Relaxed surfaces of Ga2Te5 (P4/mcc)

Miller indices refer to the conventional cell with roughly a = 8.0 Å, c = 7.0 Å. A slab's termination, or an adsorbate's site, needn't be the most stable one. Unless it was free, the lattice is the bulk crystal's, which may come from another functional.

A (110) slab (8 Ga and 20 Te atoms), relaxed in r2SCAN+rVV10:
28
Lattice="7.0858 0 0 0 11.3107 0 0 0 25.5707" pbc="T T F"
Te 3.543 11.183 7.608
Te 0 2.743 7.923
Te 3.543 8.44 8.037
Te 0 10.445 9.693
Te 3.543 4.788 9.791
Ga 1.679 2.869 9.877
Ga 5.406 2.869 9.877
Te 0 6.464 9.98
Ga 1.688 8.525 10.034
Ga 5.398 8.525 10.034
Te 3.543 0.893 10.178
Te 3.543 8.586 11.95
Te 0 2.779 11.964
Te 3.543 5.677 12.722
Te 0 5.677 12.849
Te 3.543 2.779 13.607
Te 0 8.586 13.621
Te 0 0.893 15.393
Ga 1.855 8.525 15.536
Ga 5.231 8.525 15.536
Te 3.543 6.464 15.591
Ga 1.864 2.869 15.694
Ga 5.222 2.869 15.694
Te 0 4.788 15.78
Te 3.543 10.445 15.877
Te 0 8.44 17.534
Te 3.543 2.743 17.647
Te 0 11.183 17.963

A (110) slab (8 Ga and 20 Te atoms), relaxed in r2SCAN+rVV10 with the first 6 atoms held:
28
Lattice="7.0858 0 0 0 11.3107 0 0 0 24.7432" pbc="T T F"
Te 0 2.754 11.958
Te 3.543 8.556 11.958
Te 0 5.655 12.785
Te 3.543 5.655 12.785
Te 3.543 2.754 13.613
Te 0 8.556 13.613
Te 3.223 1.285 7.181
Te 5.674 11.216 7.545
Te 6.841 2.676 7.921
Te 3.898 8.58 7.941
Te 3.451 4.872 9.727
Te 0.147 6.492 9.751
Ga 1.963 8.494 9.817
Te 3.322 0.97 9.919
Ga 1.583 2.994 9.897
Ga 5.222 2.918 10.025
Ga 5.453 8.438 10.066
Te 0.174 10.401 10.068
Te 7.071 4.794 15.592
Te 3.548 6.481 15.594
Te 7.078 0.835 15.684
Ga 1.768 2.733 15.662
Ga 5.301 2.727 15.674
Ga 1.76 8.544 15.672
Ga 5.334 8.542 15.675
Te 3.548 10.433 15.729
Te 3.528 2.875 17.56
Te 0.006 8.4 17.577

A (100) slab (8 Ga and 20 Te atoms), relaxed in r2SCAN+rVV10 with the first 10 atoms held:
28
Lattice="7.0858 0 0 0 7.9979 0 0 0 29.0855" pbc="T T F"
Te 0 0 12.491
Te 3.543 0 12.491
Ga 1.771 3.999 12.491
Ga 5.314 3.999 12.491
Te 3.543 2.637 13.958
Te 0 5.361 13.958
Te 0 1.466 15.128
Te 3.543 6.532 15.128
Ga 1.771 0 16.49
Ga 5.314 0 16.49
Te 0 1.382 7.096
Te 3.543 6.616 7.096
Ga 1.771 0 8.367
Ga 5.314 0 8.367
Te 3.543 1.441 9.889
Te 0 6.557 9.889
Te 0 2.65 11.028
Te 3.543 5.348 11.028
Te 3.543 1.486 17.777
Te 0 6.512 17.777
Te 0 2.619 19.153
Te 3.543 5.379 19.153
Ga 1.771 3.999 20.6
Ga 5.314 3.999 20.6
Te 0 0.092 20.751
Te 3.543 7.906 20.751
Te 3.543 2.635 22.043
Te 0 5.363 22.043

A (211) slab (32 Ga and 80 Te atoms), relaxed in r2SCAN+rVV10 with the first 46 atoms held:
112
Lattice="13.347 0 0 -2.0614 21.2709 0 0 0 27.0321" pbc="T T F"
Te 7.853 1.45 11.293
Te 6.822 12.086 11.293
Te 1.18 1.372 11.417
Te 0.149 12.008 11.417
Te 1.303 5.95 11.843
Te 8.101 5.884 11.801
Te 7.071 16.519 11.801
Te 0.273 16.585 11.843
Te 5.643 7.628 11.92
Te 4.612 18.264 11.92
Te 9.982 9.307 11.996
Te 3.184 9.373 12.038
Te 8.951 19.942 11.996
Te 2.154 20.008 12.038
Te 11.137 3.249 12.422
Te 10.106 13.884 12.422
Te 4.463 3.171 12.546
Te 3.432 13.806 12.546
Ga 0.425 3.582 12.718
Ga 7.099 3.582 12.718
Ga -0.606 14.217 12.718
Ga 6.068 14.217 12.718
Te 7.524 10.171 13.516
Te 6.493 20.806 13.516
Ga 2.306 6.125 14.314
Ga 8.98 6.125 14.314
Ga 1.275 16.76 14.314
Ga 7.949 16.76 14.314
Te 11.615 6.536 14.486
Te 10.584 17.171 14.486
Te 4.942 6.458 14.61
Te 3.911 17.093 14.61
Te 12.894 0.334 14.994
Te 6.096 0.4 15.036
Te 5.065 11.035 15.036
Te 11.863 10.969 14.994
Te 10.435 2.078 15.113
Te 9.405 12.714 15.113
Te 1.428 3.757 15.189
Te 7.977 3.823 15.231
Te 0.397 14.392 15.189
Te 6.946 14.458 15.231
Te 1.551 8.334 15.615
Te 0.521 18.97 15.615
Te 8.225 8.256 15.739
Te 7.194 18.892 15.739
Te 12.799 1.245 6.768
Te 1.204 2.903 7.933
Te 3.028 7.028 8.149
Te 9.915 7.147 8.085
Te 8.952 17.78 8.069
Te 1.984 17.665 8.184
Te 12.47 4.75 8.368
Te 4.43 0.878 8.598
Te 6.239 4.284 8.597
Te 3.397 11.563 8.635
Te 9.964 11.595 8.629
Te 5.257 14.949 8.627
Te 10.767 1.083 8.779
Ga 7.579 6.437 8.804
Te 11.59 15.014 8.772
Ga 6.603 17.106 8.78
Te 0.442 13.253 8.934
Ga 0.574 6.722 9.007
Ga -0.448 17.206 9.095
Te -0.209 9.118 9.209
Te 5.47 19.415 9.24
Te 6.479 8.769 9.253
Te -1.289 19.595 9.296
Ga 9.136 9.27 9.421
Ga 2.39 9.298 9.454
Ga 8.138 19.823 9.461
Ga 1.294 19.957 9.452
Te 3.918 4.975 10.137
Te 3.027 15.72 10.2
Ga 5.188 1.07 11.063
Ga 4.19 11.673 11.109
Ga 10.773 11.662 11.058
Ga 11.996 1.042 11.196
Ga 4.082 8.665 15.837
Ga 9.826 19.305 15.923
Ga 10.89 8.636 15.969
Ga 3.243 19.315 15.974
Te 10.99 15.257 16.832
Te 12.16 4.732 16.896
Ga 0.341 0.409 17.578
Ga 6.942 0.436 17.611
Ga -0.625 11.021 17.58
Ga 5.879 11.155 17.571
Te 1.958 11.382 17.736
Te 2.94 0.588 17.824
Te 9.599 0.937 17.779
Te 8.547 11.562 17.793
Ga 1.117 13.771 17.938
Ga 2.157 2.984 18.025
Te 0.228 17.724 18.098
Ga 8.499 3.269 18.229
Te 5.311 8.624 18.253
Ga 7.414 13.871 18.252
Te 2.427 15.964 18.26
Te 9.839 5.423 18.435
Te 11.648 8.828 18.434
Te 8.759 16.029 18.405
Te 4.052 19.383 18.403
Te 10.62 19.414 18.397
Te 3.608 4.957 18.664
Te 12.033 13.313 18.848
Te 6.163 2.559 18.947
Te 13.05 2.679 18.883
Te 5.065 13.197 18.963
Te 1.527 6.804 19.099
Te 3.279 8.462 20.264

A (312) slab (24 Ga and 60 Te atoms), relaxed in r2SCAN+rVV10:
84
Lattice="13.347 0 0 -5.8233 16.4974 0 0 0 28.1738" pbc="T T F"
Te 1.386 5.06 7.115
Te 7.21 1.121 8.437
Te 10.64 4.3 8.364
Te 0.306 0.969 8.478
Te 0.917 7.361 8.455
Ga -0.038 3.527 8.632
Te 5.791 14.346 8.964
Te -2.114 15.841 8.968
Te 2.353 11.333 9.145
Te -3.908 11.671 9.22
Te -0.006 14.094 9.427
Ga 8.848 2.763 9.522
Ga 4.643 12.249 9.847
Ga -1.53 12.19 10.259
Te 8.798 7.362 10.499
Te 8.037 14.007 10.53
Te 2.622 7.045 10.63
Te 5.879 10.111 10.703
Ga 6.331 1.468 10.848
Te 11.274 5.787 10.775
Te -0.793 9.786 10.756
Ga -0.352 1.44 10.936
Ga 3.273 9.64 10.898
Ga -3.393 9.695 10.95
Te 3.658 1.076 11.134
Te 0.388 3.964 11.217
Te 10.377 1.173 11.366
Te 7.364 3.836 11.417
Te -2.638 13.407 12.624
Te 1.134 15.994 12.596
Te 4.338 13.308 12.681
Te -5.515 16.145 12.761
Ga 1.353 7.471 13.022
Ga -1.469 15.712 12.97
Ga 8.108 7.525 13.065
Ga 5.276 15.722 13.075
Te 9.9 3.377 13.287
Te 5.501 7.077 13.282
Te 2.138 9.991 13.293
Te 6.961 11.665 13.284
Te -1.222 7.185 13.466
Te 9.237 9.897 13.549
Te 5.14 2.933 14.625
Te 2.253 5.645 14.708
Te 7.416 1.165 14.89
Te 12.239 2.839 14.881
Te 8.877 5.753 14.892
Te 4.477 9.453 14.887
Ga 6.27 5.305 15.108
Ga 3.278 13.605 15.099
Ga -0.322 5.358 15.152
Ga -3.323 13.615 15.204
Te 0.722 13.182 15.412
Te -2.155 15.92 15.55
Te 4.216 16.019 15.493
Te 7.421 13.333 15.577
Te 7.014 8.994 16.756
Te 4.001 11.657 16.808
Te 0.642 8.866 16.957
Te -2.627 11.753 17.04
Ga 4.424 3.135 17.224
Ga 1.382 11.39 17.237
Ga 11.104 3.189 17.276
Ga 8.046 11.362 17.326
Te 1.824 3.044 17.418
Te 3.104 7.043 17.399
Te 8.498 2.719 17.471
Te -1.591 5.785 17.544
Te 0.517 15.32 17.644
Te 5.579 5.467 17.675
Ga 2.561 0.639 17.914
Ga 9.734 0.581 18.327
Ga 5.53 10.067 18.652
Te -4.787 15.233 18.747
Te 4.938 1.159 18.954
Te 12.025 1.497 19.028
Te -2.679 13.486 19.206
Te 2.763 14.981 19.209
Ga 1.069 9.303 19.542
Te 0.114 5.469 19.719
Te 7.168 11.709 19.737
Te 0.725 11.86 19.696
Te 3.737 8.53 19.809
Te -0.355 7.77 21.059

A (100) slab (24 Ga and 60 Te atoms), relaxed in r2SCAN+rVV10 with the first 30 atoms held:
84
Lattice="7.9979 0 0 0 21.2575 0 0 0 29.0855" pbc="T T F"
Te 0 0 12.491
Ga 3.999 1.771 12.491
Te 0 3.543 12.491
Ga 3.999 5.314 12.491
Te 0 7.086 12.491
Ga 3.999 8.857 12.491
Te 0 10.629 12.491
Ga 3.999 12.4 12.491
Te 0 14.172 12.491
Ga 3.999 15.943 12.491
Te 0 17.715 12.491
Ga 3.999 19.486 12.491
Te 5.361 0 13.958
Te 2.637 3.543 13.958
Te 5.361 7.086 13.958
Te 2.637 10.629 13.958
Te 5.361 14.172 13.958
Te 2.637 17.715 13.958
Te 1.466 0 15.128
Te 6.532 3.543 15.128
Te 1.466 7.086 15.128
Te 6.532 10.629 15.128
Te 1.466 14.172 15.128
Te 6.532 17.715 15.128
Ga 0 1.771 16.49
Ga 0 5.314 16.49
Ga 0 8.857 16.49
Ga 0 12.4 16.49
Ga 0 15.943 16.49
Ga 0 19.486 16.49
Te 1.366 0 7.085
Te 6.613 3.545 7.084
Te 1.385 7.084 7.084
Te 6.632 10.629 7.085
Te 1.385 14.174 7.084
Te 6.613 17.713 7.084
Ga 7.994 1.776 8.363
Ga 0 5.314 8.36
Ga 0.004 8.852 8.363
Ga 0.004 12.405 8.363
Ga 0 15.943 8.36
Ga 7.994 19.481 8.363
Te 6.558 0 9.895
Te 1.435 3.544 9.883
Te 6.563 7.084 9.883
Te 1.44 10.629 9.895
Te 6.563 14.173 9.883
Te 1.435 17.713 9.883
Te 2.649 0 11.032
Te 5.346 3.538 11.023
Te 2.652 7.09 11.023
Te 5.348 10.629 11.032
Te 2.652 14.167 11.023
Te 5.346 17.719 11.023
Te 1.474 3.513 17.754
Te 6.524 7.116 17.754
Te 6.524 14.142 17.754
Te 1.474 17.745 17.754
Te 6.561 0 17.942
Te 1.437 10.629 17.942
Te 2.809 0 19.172
Te 5.189 10.629 19.172
Te 5.467 3.703 19.397
Te 2.531 6.926 19.397
Te 2.531 14.332 19.397
Te 5.467 17.555 19.397
Te 7.992 0 20.331
Te 0.006 10.629 20.331
Ga 4.049 1.834 20.718
Ga 3.949 8.794 20.718
Ga 3.949 12.463 20.718
Ga 4.049 19.423 20.718
Ga 3.999 5.314 20.921
Ga 3.999 15.943 20.921
Te 7.904 3.961 21.169
Te 0.094 6.668 21.169
Te 0.094 14.589 21.169
Te 7.904 17.297 21.169
Te 5.484 0 22.03
Te 2.514 10.629 22.03
Te 2.79 3.47 22.375
Te 5.208 7.159 22.375
Te 5.208 14.098 22.375
Te 2.79 17.788 22.375
